Relaxed structures: Pm-3m K3AuO(110) on Cc Cu2SnS3(010)

2 cells of K3AuO(110) on 2 of Cu2SnS3(010), with [1-10] along [101]; the film is strained by +4.5% and +4.0% in the plane and −2.9% along its normal. The learned potential PET-MAD placed the film on the substrate, for up to three pairs of terminations. DFT then relaxed up to 6 Å on each side of the interface, with the rest of the substrate held and the rest of the film rigid, and the same atoms of each slab alone.

The interface (12 Au, 32 Cu, 36 K, 12 O, 48 S and 16 Sn atoms), relaxed in r2SCAN+rVV10:
156
Lattice="-4.3878 6.2501 0 -8.8374 -6.2501 0 0 0 57.6" pbc="T T F"
S -8.677 -3.862 7.324
S -10.974 -0.594 7.268
S -4.362 -0.594 7.268
S -6.452 2.388 7.324
Sn -10.728 -2.849 7.945
Sn -4.116 -2.849 7.945
Cu -8.486 -5.966 8
Cu -6.261 0.284 8
S -7.777 -0.799 9.239
S -1.165 -0.799 9.239
Cu -7.728 -3.109 9.27
Cu -9.973 -0.039 9.263
Cu -3.36 -0.039 9.263
Cu -5.503 3.141 9.27
S -9.98 2.287 9.468
S -3.368 2.287 9.468
Sn -13.149 -0.056 11.149
Sn -6.536 -0.056 11.149
S -8.857 -3.797 11.192
Cu -11.063 -3.06 11.246
Cu -4.45 -3.06 11.246
S -6.633 2.453 11.192
S -10.859 -0.774 11.256
S -4.247 -0.774 11.256
Cu -9.942 0.071 13.152
Cu -3.33 0.071 13.152
S -9.742 2.352 13.19
S -3.13 2.352 13.19
Sn -7.642 -3.162 13.286
S -7.745 -0.661 13.251
S -1.133 -0.66 13.251
Sn -5.417 3.088 13.286
S -11.055 -0.787 14.954
S -4.442 -0.787 14.954
Cu -8.784 -6.192 15.098
Cu -10.978 -3.067 15.069
Cu -4.365 -3.067 15.069
Cu -6.559 0.058 15.098
S -8.861 -3.912 15.213
S -6.636 2.338 15.213
S -5.551 -3.786 16.916
Sn -9.836 -0.037 16.881
Sn -3.223 -0.037 16.881
S -3.326 2.465 16.916
Cu -7.748 -3.054 17.015
S -7.548 -0.773 16.977
Cu -5.523 3.196 17.015
S -5.324 5.477 16.977
Cu -8.861 -6.179 18.885
S -8.661 -3.898 18.923
Cu -6.636 0.071 18.885
S -6.436 2.352 18.923
Sn -10.948 -3.162 19.019
S -11.052 -0.66 18.984
S -4.439 -0.661 18.984
Sn -8.724 3.088 19.019
S -7.748 -0.787 20.687
S -1.136 -0.787 20.687
Cu -7.671 -3.067 20.802
Cu -9.865 0.058 20.831
Cu -3.253 0.058 20.831
Cu -5.447 3.183 20.802
S -5.554 -3.912 20.946
S -3.33 2.338 20.946
S -8.858 -3.785 22.648
Sn -13.142 -0.037 22.613
Sn -6.53 -0.037 22.613
S -6.633 2.465 22.648
Cu -11.054 -3.054 22.748
Cu -4.442 -3.054 22.748
S -10.855 -0.773 22.71
S -4.242 -0.773 22.71
S -9.712 2.308 24.625
S -3.136 2.315 24.615
Sn -7.596 -3.165 24.731
S -7.754 -0.673 24.709
S -1.17 -0.646 24.692
Cu -9.957 0.04 24.687
Cu -3.382 0.046 24.681
Sn -5.403 3.109 24.733
S -11.095 -0.795 26.468
S -4.419 -0.754 26.523
Cu -2.273 3.177 26.541
Cu -8.837 -6.205 26.588
S -8.942 -3.893 26.582
Cu -4.495 -3.025 26.562
S -6.691 2.273 26.566
Cu -6.577 -0.057 26.672
Cu -4.927 3.305 27.639
Cu -7.405 -2.611 27.717
S -5.634 -3.801 28.409
S -5.436 5.381 28.383
S -3.086 2.436 28.514
S -7.705 -0.613 28.593
Sn -10.088 -0.016 28.569
Sn -3.415 -0.017 28.776
K -7.272 2.879 29.512
K -8.551 -4.646 29.674
O -10.86 -0.305 30.338
K -4.333 3.81 31.048
Au -6.602 -2.569 31.512
K -8.376 0.535 31.519
Au -2.064 0.477 31.493
O -6.416 2.253 31.703
K -5.124 0.354 32.589
K -9.783 -2.647 32.808
K -11.967 0.758 32.917
K -7.602 3.872 33.077
O -8.773 -3.993 34.695
Au -4.125 3.989 34.696
K -6.598 -2.384 34.76
O -4.347 -0.845 34.836
Au -8.921 0.593 34.834
K -2.138 0.732 34.779
K -9.874 -2.422 36.49
K -12.068 0.703 36.49
K -5.455 0.703 36.49
K -7.649 3.828 36.49
Au -6.567 -2.422 38.271
O -10.971 -0.859 38.271
K -8.761 0.703 38.271
Au -2.149 0.703 38.271
O -6.552 2.266 38.271
K -4.343 3.828 38.271
K -9.874 -2.422 40.052
K -12.068 0.703 40.052
K -5.455 0.703 40.052
K -7.649 3.828 40.052
O -8.777 -3.984 41.833
K -6.567 -2.422 41.833
O -4.358 -0.859 41.833
Au -8.761 0.703 41.833
K -2.149 0.703 41.833
Au -4.343 3.828 41.833
K -9.874 -2.422 43.614
K -12.068 0.703 43.614
K -5.455 0.703 43.614
K -7.649 3.828 43.614
Au -6.567 -2.422 45.395
O -10.971 -0.859 45.395
K -8.761 0.703 45.395
Au -2.149 0.703 45.395
O -6.552 2.266 45.395
K -4.343 3.828 45.395
K -9.764 -2.583 46.942
K -5.346 0.542 46.942
K -11.945 0.524 47.424
K -7.526 3.649 47.424
Au -8.583 0.438 48.832
Au -4.164 3.563 48.832
O -8.807 -3.944 48.901
K -6.39 -2.669 48.906
O -4.389 -0.819 48.901
K -1.971 0.457 48.906
K -9.931 -2.352 50.331
K -5.513 0.773 50.331

The strained slab of Pm-3m K3AuO(110) alone (12 Au, 36 K and 12 O atoms), relaxed in r2SCAN+rVV10:
60
Lattice="-4.3878 6.2501 0 -8.8374 -6.2501 0 0 0 33.6" pbc="T T F"
K -7.736 -5.464 6.567
K -7.697 3.908 6.552
O -11.005 -0.808 7.98
K -8.599 0.48 8.004
O -6.584 2.321 7.976
K -4.17 3.589 8.001
Au -6.341 -2.733 8.062
Au -1.931 0.39 8.069
K -9.707 -2.646 9.365
K -5.304 0.484 9.375
K -11.931 0.485 9.973
K -7.506 3.634 9.961
O -8.782 -3.978 11.444
O -4.365 -0.851 11.446
K -6.585 -2.4 11.495
Au -8.728 0.66 11.528
K -2.175 0.738 11.497
Au -4.312 3.776 11.53
K -9.883 -2.416 13.249
K -12.077 0.709 13.249
K -5.465 0.709 13.249
K -7.658 3.834 13.249
Au -6.577 -2.416 15.03
O -10.98 -0.854 15.03
K -8.771 0.709 15.03
Au -2.158 0.709 15.03
O -6.561 2.271 15.03
K -4.352 3.834 15.03
K -9.883 -2.416 16.811
K -12.077 0.709 16.811
K -5.465 0.709 16.811
K -7.658 3.834 16.811
O -8.786 -3.979 18.592
K -6.577 -2.416 18.592
O -4.367 -0.854 18.592
Au -8.771 0.709 18.592
K -2.158 0.709 18.592
Au -4.352 3.834 18.592
K -9.883 -2.416 20.373
K -12.077 0.709 20.373
K -5.465 0.709 20.373
K -7.658 3.834 20.373
Au -6.577 -2.416 22.154
O -10.98 -0.854 22.154
K -8.771 0.709 22.154
Au -2.158 0.709 22.154
O -6.561 2.271 22.154
K -4.352 3.834 22.154
K -9.774 -2.577 23.701
K -5.355 0.548 23.701
K -11.954 0.53 24.183
K -7.535 3.655 24.183
Au -8.592 0.443 25.591
Au -4.173 3.568 25.591
O -8.817 -3.938 25.66
K -6.399 -2.663 25.665
O -4.398 -0.813 25.66
K -1.981 0.462 25.665
K -9.941 -2.346 27.09
K -5.522 0.779 27.09

The interface (12 Au, 32 Cu, 36 K, 12 O, 48 S and 16 Sn atoms), relaxed in r2SCAN+rVV10:
156
Lattice="-4.3878 6.2501 0 -8.8374 -6.2501 0 0 0 60.48" pbc="T T F"
S -7.597 -0.4 7.767
S -0.985 -0.4 7.767
Cu -9.453 -0.398 8.753
Cu -2.84 -0.398 8.753
Sn -8.854 -6.187 9.847
Sn -6.629 0.063 9.847
S -8.769 -3.705 10
S -6.544 2.545 10
S -10.976 -0.795 10.166
S -4.363 -0.795 10.166
Cu -10.746 -2.948 10.655
Cu -8.521 3.302 10.655
Cu -9.883 -0.013 12.02
Cu -3.27 -0.013 12.02
Sn -7.655 -3.153 12.126
S -7.689 -0.648 12.063
S -1.076 -0.648 12.063
S -9.787 2.267 12.108
S -3.174 2.267 12.108
Sn -5.431 3.097 12.126
S -11.055 -0.787 13.808
S -4.442 -0.787 13.808
Cu -10.978 -3.067 13.923
Cu -4.365 -3.067 13.923
Cu -8.784 -6.192 13.952
Cu -6.559 0.058 13.952
S -8.861 -3.912 14.066
S -6.636 2.338 14.066
Sn -9.836 -0.037 15.734
Sn -3.223 -0.037 15.734
S -5.551 -3.786 15.769
S -7.548 -0.773 15.831
S -3.326 2.465 15.769
S -5.324 5.477 15.831
Cu -7.748 -3.054 15.868
Cu -5.523 3.196 15.868
Cu -8.861 -6.179 17.739
Cu -6.636 0.071 17.739
S -8.661 -3.898 17.777
S -11.052 -0.66 17.838
S -4.439 -0.661 17.838
S -6.436 2.352 17.777
Sn -10.948 -3.162 17.873
Sn -8.724 3.088 17.873
S -7.748 -0.787 19.541
S -1.136 -0.787 19.541
Cu -7.671 -3.067 19.655
Cu -9.865 0.058 19.685
Cu -3.253 0.058 19.685
Cu -5.447 3.183 19.655
S -5.554 -3.912 19.799
S -3.33 2.338 19.799
S -8.858 -3.785 21.502
Sn -13.142 -0.037 21.467
Sn -6.53 -0.037 21.467
S -6.633 2.465 21.502
Cu -11.054 -3.054 21.601
Cu -4.442 -3.054 21.601
S -10.855 -0.773 21.563
S -4.242 -0.773 21.563
Cu -9.942 0.071 23.471
Cu -3.33 0.071 23.471
S -9.742 2.352 23.509
S -3.13 2.352 23.509
Sn -7.642 -3.162 23.606
S -7.745 -0.661 23.571
S -1.133 -0.66 23.571
Sn -5.417 3.088 23.606
S -11.055 -0.787 25.274
S -4.442 -0.787 25.274
Cu -8.784 -6.192 25.417
Cu -10.978 -3.067 25.388
Cu -4.365 -3.067 25.388
Cu -6.559 0.058 25.417
S -8.881 -3.913 25.527
S -6.631 2.344 25.565
S -5.563 -3.786 27.137
Sn -9.819 0.013 27.155
Sn -3.25 -0.048 27.214
S -3.345 2.463 27.234
Cu -7.712 -3.078 27.323
S -7.55 -0.78 27.319
S -5.372 5.368 27.266
Cu -5.6 3.038 27.524
Cu -8.556 -5.946 28.602
Cu -6.389 0.456 28.755
S -8.76 -3.832 29.231
S -4.463 -0.671 29.216
S -11.012 -0.631 29.257
Sn -2.299 3.115 29.418
Sn -4.611 -3.24 29.513
S -6.517 2.494 29.569
Cu -7.289 -2.795 30.419
S -3.45 2.482 31.369
Cu -5.639 2.775 31.654
S -5.723 -2.567 31.864
K -2.971 -0.798 31.997
K -11.77 0.804 31.965
K -8.27 1.222 33.225
O -6.177 3.221 33.327
O -10.47 -0.116 33.807
K -3.628 4.451 33.828
Au -5.954 -1.463 33.979
Au -1.295 1.15 33.97
K -9.156 -1.921 35.002
K -4.886 1.472 35.133
K -2.763 -1.739 35.388
K -6.957 -4.729 35.481
O -3.899 -0.048 37.047
Au -8.161 1.565 37.144
O -8.273 -3.169 37.169
K -1.635 1.486 37.169
Au -3.929 4.501 37.212
K -6.135 -1.528 37.28
K -7.203 -4.736 38.88
K -9.397 -1.611 38.88
K -2.785 -1.611 38.88
K -4.978 1.514 38.88
Au -6.091 -1.611 40.661
O -10.494 -0.048 40.661
K -8.285 1.514 40.661
Au -1.672 1.514 40.661
O -6.075 3.077 40.661
K -3.866 4.639 40.661
K -7.203 -4.736 42.442
K -9.397 -1.611 42.442
K -2.785 -1.611 42.442
K -4.978 1.514 42.442
O -8.3 -3.173 44.223
K -6.091 -1.611 44.223
O -3.881 -0.048 44.223
Au -8.285 1.514 44.223
K -1.672 1.514 44.223
Au -3.866 4.639 44.223
K -7.203 -4.736 46.004
K -9.397 -1.611 46.004
K -2.785 -1.611 46.004
K -4.978 1.514 46.004
Au -6.091 -1.611 47.785
O -10.494 -0.048 47.785
K -8.285 1.514 47.785
Au -1.672 1.514 47.785
O -6.075 3.077 47.785
K -3.866 4.639 47.785
K -9.288 -1.772 49.333
K -4.869 1.353 49.333
K -7.08 -4.915 49.814
K -2.662 -1.79 49.814
Au -8.106 1.249 51.222
Au -3.687 4.374 51.222
O -8.331 -3.133 51.291
K -5.913 -1.857 51.297
O -3.912 -0.008 51.291
K -1.495 1.268 51.297
K -9.455 -1.541 52.722
K -5.036 1.584 52.722
